Relaxed structures from a DFT study of an O vacancy near the interface of SiO2 on the polar faces of GaN

They can include metastable forms and reference structures, such as a clean host or a free molecule. Learned potentials proposed many of the starting structures, and made any amorphous part.

A periodic cell (Ga158H12N150O145Si66, charge +1, net moment 1 μB), relaxed in HSE06:
531
Lattice="11.0371 11.4701 0 -11.9201 11.4701 0 0.483 -0.349 25.1699" pbc="T T T"
N -9.173 8.864 0.448
N -3.017 7.223 0.516
N 2.304 8.866 0.451
N -3.463 18.688 0.52
N -6.881 11.132 0.621
N 4.594 11.131 0.619
N -2.094 4.201 0.709
N 3.224 5.749 0.73
N 0.121 6.498 0.732
N -6.064 8.03 0.7
N 5.411 8.027 0.703
N -2.538 15.668 0.72
N 5.809 16.367 0.749
N 2.784 17.217 0.725
N -0.322 17.963 0.734
N -0.766 9.582 0.843
N -5.672 16.365 0.761
N -1.209 21.049 0.833
N -1.164 1.204 0.914
N 1.012 3.485 0.861
N -3.755 10.37 0.866
N 7.721 10.367 0.857
N -10.028 11.945 0.86
N 1.451 11.947 0.861
N -1.606 12.674 0.926
N -4.721 13.411 0.919
N 6.758 13.411 0.905
N 0.568 14.952 0.868
N -7.807 14.207 0.979
N 3.67 14.205 0.976
Ga -7.403 9.366 1.224
Ga 4.073 9.364 1.226
Ga -3.463 5.45 1.265
Ga 1.883 7.079 1.274
Ga -1.221 7.753 1.264
Ga -4.277 8.563 1.333
Ga 7.199 8.562 1.332
Ga -10.448 10.104 1.321
Ga 1.032 10.105 1.329
Ga -3.907 16.917 1.274
Ga 1.442 18.548 1.268
Ga -1.666 19.221 1.258
Ga -2.499 2.449 1.439
Ga 2.766 4.011 1.444
Ga -0.354 4.756 1.37
Ga 4.998 6.217 1.381
Ga -5.16 11.599 1.401
Ga 6.318 11.6 1.39
Ga -8.199 12.369 1.361
Ga 3.279 12.368 1.364
Ga 2.323 15.48 1.442
Ga -0.797 16.223 1.377
Ga 4.56 17.689 1.372
Ga 0.565 1.719 1.502
Ga -2.022 10.905 1.51
Ga 9.456 10.905 1.496
Ga 0.124 13.187 1.513
Ga -2.941 13.917 1.454
Ga -6.039 14.671 1.539
Ga 5.441 14.673 1.525
N -7.385 9.334 3.225
N 4.092 9.331 3.228
N -1.67 19.261 3.248
N -0.329 4.741 3.328
N -3.415 5.513 3.257
N -6.488 6.273 3.313
N 4.988 6.27 3.322
N 1.9 7.063 3.259
N -1.224 7.794 3.256
N 7.191 8.549 3.285
N -4.284 8.553 3.288
N -10.455 10.085 3.284
N 1.023 10.086 3.296
N 6.312 11.605 3.35
N -8.239 12.376 3.341
N 3.236 12.373 3.344
N -0.774 16.206 3.338
N -3.859 16.977 3.267
N 1.459 18.534 3.251
N 0.585 1.694 3.423
N -2.524 2.455 3.391
N 2.769 3.993 3.378
N -2.058 10.862 3.435
N 9.419 10.861 3.419
N -5.164 11.606 3.364
N 0.143 13.161 3.437
N -2.964 13.919 3.408
N 5.431 14.677 3.438
N 2.325 15.463 3.377
N -6.048 14.674 3.454
Ga 0.122 6.539 3.908
Ga -2.968 7.276 3.939
Ga -6.062 8.066 3.919
Ga 5.415 8.063 3.924
Ga -9.128 8.832 3.927
Ga 2.351 8.83 3.935
Ga 2.778 17.26 3.938
Ga -0.319 18.011 3.898
Ga -3.413 18.744 3.937
Ga -1.177 21.026 3.943
Ga -1.188 1.185 4.021
Ga 1.001 3.489 3.998
Ga -2.101 4.257 3.962
Ga -5.158 5.014 3.973
Ga 3.217 5.786 3.951
Ga -0.735 9.556 3.958
Ga -3.838 10.329 3.982
Ga 7.638 10.328 3.967
Ga -6.933 11.094 3.963
Ga 4.548 11.091 3.959
Ga -10.008 11.862 3.963
Ga 1.471 11.861 3.976
Ga -1.629 12.654 4.04
Ga -4.724 13.385 4.024
Ga 6.754 13.385 4.005
Ga -7.835 14.164 4.007
Ga 3.649 14.165 3.994
Ga 0.56 14.957 4.005
Ga -2.547 15.721 3.974
Ga -5.604 16.482 3.986
N 1.002 3.475 5.931
N -2.101 4.258 5.914
N -5.165 5.016 5.922
N 3.231 5.775 5.899
N 0.13 6.537 5.885
N -2.965 7.289 5.905
N -6.047 8.066 5.893
N 5.429 8.059 5.899
N -9.124 8.842 5.89
N 2.354 8.839 5.901
N -0.73 9.572 5.918
N -3.832 10.336 5.943
N 7.64 10.33 5.924
N -6.929 11.102 5.929
N 4.552 11.097 5.924
N -10.022 11.863 5.918
N 1.455 11.864 5.941
N 6.741 13.396 5.941
N 3.648 14.174 5.944
N 0.56 14.941 5.946
N -2.55 15.715 5.931
N -5.612 16.483 5.935
N 2.794 17.253 5.884
N -0.311 18.009 5.872
N -3.412 18.753 5.902
N -1.169 21.039 5.897
N -1.187 1.175 5.968
N -1.625 12.643 5.996
N -4.732 13.398 5.967
N -7.837 14.175 5.959
Ga -2.532 2.464 6.529
Ga -0.326 4.744 6.528
Ga 1.91 7.048 6.506
Ga -1.203 7.803 6.543
Ga 9.419 10.832 6.535
Ga 3.225 12.376 6.54
Ga 5.43 14.699 6.542
Ga 2.33 15.482 6.525
Ga -0.773 16.225 6.512
Ga 1.469 18.523 6.491
Ga -1.649 19.276 6.526
Ga 0.599 1.684 6.56
Ga 2.754 4.006 6.553
Ga -3.418 5.521 6.586
Ga -6.485 6.285 6.556
Ga 4.987 6.281 6.57
Ga -4.285 8.555 6.565
Ga 7.192 8.556 6.564
Ga -7.363 9.322 6.566
Ga 4.118 9.32 6.57
Ga -10.46 10.093 6.565
Ga 1.019 10.085 6.576
Ga -2.058 10.833 6.567
Ga -5.163 11.608 6.567
Ga 6.323 11.609 6.557
Ga -8.268 12.374 6.551
Ga 0.154 13.152 6.583
Ga -2.969 13.924 6.566
Ga -6.057 14.697 6.557
Ga -3.865 16.988 6.593
N 1.933 7.053 8.437
N 1.492 18.527 8.421
N 0.613 1.678 8.519
N 2.724 4.018 8.495
N -0.331 4.727 8.474
N -6.475 6.284 8.519
N 4.994 6.276 8.535
N -1.209 7.815 8.504
N -4.274 8.561 8.532
N 7.202 8.561 8.531
N -7.348 9.321 8.544
N 4.133 9.321 8.549
N -2.038 10.827 8.539
N 9.438 10.822 8.486
N -5.155 11.614 8.525
N 6.335 11.615 8.514
N -8.276 12.38 8.503
N 3.224 12.383 8.494
N -2.973 13.908 8.518
N 8.489 13.934 8.458
N -6.066 14.702 8.508
N 5.419 14.709 8.491
N 2.312 15.502 8.462
N -0.784 16.215 8.455
N -1.659 19.283 8.481
N 0.577 21.571 8.543
N -3.435 5.52 8.552
N 1.018 10.093 8.563
N 0.17 13.152 8.58
N -3.881 16.978 8.562
Ga 0.163 6.529 9.003
Ga 9.833 12.653 9.003
Ga 3.629 14.212 9.041
Ga -0.281 18.02 8.984
Ga -2.098 4.228 9.121
Ga 2.345 8.796 9.141
Ga -6.935 11.14 9.112
Ga 4.565 11.138 9.112
Ga -1.642 12.63 9.09
Ga -4.758 13.417 9.133
Ga 6.735 13.425 9.116
Ga -7.867 14.204 9.054
Ga 0.567 15.002 9.099
Ga -2.538 15.699 9.127
Ga 1.893 20.277 9.13
Ga 0.982 3.468 9.178
Ga 3.22 5.778 9.174
Ga -2.959 7.29 9.196
Ga -6.013 8.033 9.19
Ga 5.468 8.028 9.198
Ga -0.729 9.552 9.231
Ga -3.817 10.34 9.159
Ga 7.682 10.347 9.154
Ga -10.012 11.873 9.219
Ga 1.51 11.854 9.187
Ga -5.654 16.46 9.239
Ga 5.834 16.466 9.224
Ga 2.791 17.266 9.151
Ga -3.404 18.76 9.188
Ga -1.172 21.029 9.191
N 0.225 6.534 10.87
N 9.798 12.665 10.88
N -7.927 14.235 10.938
N 3.565 14.244 10.925
N -0.221 18.026 10.852
N -2.115 4.213 11.06
N 3.231 5.775 11.098
N -9.107 8.813 11.081
N 2.386 8.814 11.095
N -3.767 10.365 11.104
N 7.749 10.371 11.102
N -6.953 11.158 11.092
N 4.55 11.158 11.09
N -1.604 12.638 11.065
N -4.783 13.418 11.086
N 6.693 13.431 11.066
N 0.513 15.013 11.104
N -2.544 15.667 11.073
N 2.805 17.268 11.073
N 0.903 3.438 11.202
N -2.962 7.28 11.175
N -5.997 8.059 11.211
N 5.491 8.053 11.218
N 5.784 16.439 11.239
N -3.405 18.74 11.17
N -1.132 20.972 11.226
N -0.692 9.507 11.3
N -9.992 11.881 11.283
N 1.529 11.892 11.285
N -5.699 16.427 11.255
Ga -7.353 9.348 11.448
Ga 0.162 13.196 11.398
Ga 4.148 9.351 11.459
Ga -0.37 4.849 11.598
Ga -0.806 16.354 11.576
Ga -1.572 19.097 11.646
Ga 0.437 1.583 11.688
Ga -1.127 7.591 11.69
Ga 9.54 10.921 11.663
Ga -5.145 11.623 11.698
Ga 6.374 11.635 11.686
Ga -8.18 12.524 11.725
Ga 3.356 12.537 11.737
Ga -3 13.898 11.668
Ga 8.489 13.892 11.652
Ga -6.201 14.591 11.716
Ga 5.299 14.603 11.698
Ga 2.721 4.005 11.779
Ga -3.451 5.454 11.759
Ga 1.899 7.005 11.779
Ga -2.013 10.862 11.761
Ga 2.324 15.514 11.752
Ga -3.897 16.926 11.761
Ga 1.46 18.486 11.765
Ga -4.222 8.608 11.867
Ga 7.275 8.626 11.871
Ga 1.115 10.034 11.915
Ga 4.481 17.751 11.946
Ga 0.644 21.509 11.912
Ga 4.913 6.275 11.962
O -1.281 17.493 13.048
O -0.855 6.046 13.057
O 10.507 11.799 13.169
O -7.052 13.493 13.189
O 4.437 13.509 13.182
H 2.741 3.934 13.308
H 1.664 6.959 13.29
H 2.269 15.388 13.277
H 1.238 18.371 13.274
O -5.321 11.247 13.432
O 6.191 11.287 13.418
O -3.126 13.388 13.427
O 8.492 13.453 13.41
O -3.294 5.303 13.547
O -3.723 16.731 13.544
O -4.112 8.901 13.674
O 7.41 8.938 13.661
O 1.425 9.806 13.682
O 0.952 21.165 13.657
O 4.765 6.404 13.786
O 4.324 17.833 13.768
Si -1.881 5.569 14.242
Si 9.372 12.393 14.236
Si -2.3 16.994 14.222
Si -2.392 12.33 14.333
Si -4.546 10.261 14.422
Si 7.066 10.351 14.383
O 8.484 11.121 14.725
Si -6.995 13.858 14.796
Si 4.515 13.866 14.792
O 3.094 8.05 14.944
Si -9.17 9.441 14.941
O -3.165 11.07 14.924
O -5.887 15.061 14.864
O 5.618 15.069 14.862
O -1.771 15.617 14.875
O 2.689 19.519 14.906
O -1.344 4.239 14.957
Si 2.349 9.485 14.959
O -8.053 10.632 14.969
O 3.534 10.602 14.962
Si 3.898 6.656 15.126
Si 3.456 18.109 15.102
O 2.803 5.452 15.304
O -1.875 6.807 15.285
O -1.319 13.034 15.294
O -8.44 14.351 15.315
O 3.068 14.358 15.311
O 2.343 16.914 15.286
O -2.281 18.201 15.293
O -0.91 1.67 15.451
O 0.541 14.862 15.616
O 0.962 3.484 15.688
O -5.538 10.131 15.694
O 6.094 10.218 15.685
O -6.535 12.614 15.71
O 4.971 12.634 15.714
Si -1.022 14.574 15.844
Si -0.604 3.189 15.932
Si 2.474 3.997 15.925
Si 2.031 15.45 15.898
O -4.123 5.795 16.026
Si -6.855 11.043 15.981
Si 4.73 11.048 15.968
O -4.56 17.26 16.019
Si -5.166 15.742 16.15
Si 6.322 15.741 16.161
O 1.486 9.587 16.305
O 1.025 20.953 16.301
Si -2.983 6.898 16.446
Si -3.407 18.357 16.43
O -6.722 6.731 16.514
O 4.761 6.738 16.54
O 8.179 8.463 16.628
O -3.33 8.471 16.669
O -4.036 14.708 16.66
O 7.442 14.724 16.707
O -1.027 9.836 16.845
O -1.462 21.311 16.876
O -6.31 15.865 17.289
O 5.155 15.866 17.281
O -1.591 14.659 17.368
O -1.152 3.323 17.466
O 2.625 4.086 17.506
Si -2.497 9.602 17.495
Si 0.446 9.576 17.511
Si 8.977 9.599 17.486
O -7.328 10.799 17.499
O 4.238 10.778 17.481
O 2.107 15.556 17.482
Si 0.008 21.023 17.523
O -3.431 10.907 17.684
O 8.056 10.914 17.678
Si 4.801 17.356 17.834
Si 5.255 5.882 17.853
O -2.391 6.422 17.87
O -2.814 17.896 17.858
Si -2.677 3.16 18.048
Si -3.114 14.595 17.997
O 0.505 8.15 18.294
O 0.042 19.613 18.336
O -10.591 10.768 18.519
O 0.837 10.785 18.53
O -4.907 6.373 18.675
O 6.598 6.354 18.68
O -3.386 13.228 18.788
O 8.123 13.238 18.811
Si 2.724 4.83 18.916
O 4.056 5.761 18.922
Si 2.265 16.294 18.894
O 3.585 17.238 18.882
O 9.312 9.136 19.005
O -2.116 9.175 19.012
Si -7.093 11.266 19.032
Si 4.416 11.26 19.017
Si -3.958 11.733 18.989
Si 7.54 11.745 18.988
O -3.53 15.769 19.037
Si -3.784 17.375 19.048
O -3.145 4.315 19.094
Si -3.373 5.921 19.062
O -5.544 11.696 19.139
O 1.441 5.779 19.177
O 5.952 11.724 19.155
O 0.982 17.232 19.192
O -7.957 12.609 19.298
O 3.517 12.587 19.269
Si 0.968 7.272 19.581
Si 0.527 18.728 19.605
O 2.432 15.08 19.921
O 2.838 3.617 19.956
O -7.494 10.02 20.009
O 3.998 10.017 19.995
Si -10.759 11.281 20.055
Si 0.715 11.303 20.067
O 2.248 8.006 20.233
O 1.819 19.454 20.244
O 1.621 1.343 20.308
Si 9.391 10.052 20.346
O -3.364 11.046 20.334
O 8.118 11.037 20.331
O 1.185 12.833 20.298
Si -8.833 13.538 20.304
Si 2.664 13.532 20.28
O -2.905 6.586 20.449
Si -2.075 10.081 20.363
O -3.317 18.009 20.448
O 10.658 11.045 20.453
O -0.82 11.083 20.502
O -0.275 7.111 20.63
O -0.701 18.562 20.668
Si -8.641 9.326 20.938
Si 2.845 9.339 20.929
O -9.852 10.388 21.041
O 1.644 10.413 21.034
Si -1.735 7.337 21.284
Si -2.172 18.786 21.293
O -2.032 8.921 21.468
O -2.479 20.369 21.459
O 3.509 13.646 21.649
O -7.988 13.654 21.674
O -6.567 11.524 22.349
O 4.901 11.514 22.352
O -8.248 8.906 22.462
O 3.231 8.909 22.452
O -1.841 6.751 22.814
Si -7.097 12.957 22.81
Si 4.382 12.955 22.802
O -2.286 18.208 22.825
O -5.757 8.973 23.427
O 5.722 8.969 23.429
O 4.933 4.507 23.51
O 1.125 7.657 23.536
O 4.49 15.971 23.503
O 0.681 19.123 23.541
O -1.683 2.244 23.626
O -3.111 4.42 23.648
O -0.417 4.612 23.554
O 2.336 5.052 23.577
O -5.891 13.731 23.573
O -2.133 13.71 23.639
O 5.591 13.727 23.563
O -0.858 16.072 23.563
O 1.896 16.523 23.573
O 1.125 1.183 23.75
O -4.505 6.577 23.666
O 6.968 6.572 23.671
O -3.554 15.89 23.661
O 4.269 6.931 23.826
O -3.161 8.647 23.847
O 8.319 8.64 23.844
Si 2.301 8.702 23.786
Ga -5.872 10.714 23.79
Ga 5.603 10.71 23.79
O 9.908 10.657 23.842
O -4.127 11.232 23.833
O 7.348 11.227 23.826
O 0.679 12.656 23.756
O 3.835 18.397 23.824
Si 1.856 20.169 23.791
Ga 0.773 5.906 23.94
Si -2.952 7.061 23.946
O -9.807 10.205 23.883
O 1.679 10.21 23.881
O -1.567 10.658 23.853
Ga 0.331 17.37 23.941
O -8.218 12.514 23.964
O 3.253 12.53 23.955
Ga -5.316 15.486 23.975
Ga 6.165 15.484 23.963
Si -3.399 18.524 23.951
Ga -0.621 0.897 24.107
Si -1.68 3.78 24.054
Si 3.782 5.398 24.103
Si -5.74 7.572 24.101
Si 5.734 7.569 24.104
Ga -1.064 12.369 24.119
Si -2.125 15.247 24.066
Si 3.344 16.866 24.098
Si -3.031 10.176 24.267
Si 8.445 10.172 24.258
Si -9.599 11.753 24.272
Si 1.88 11.758 24.272
H 1.506 3.084 25.009
H -0.341 9.357 24.999
H 1.057 14.547 25.016
H -0.781 20.82 24.988
H -4.263 13.028 25.064
H 7.215 13.026 25.051
H -7.241 13.876 25.135
H 4.228 13.869 25.131
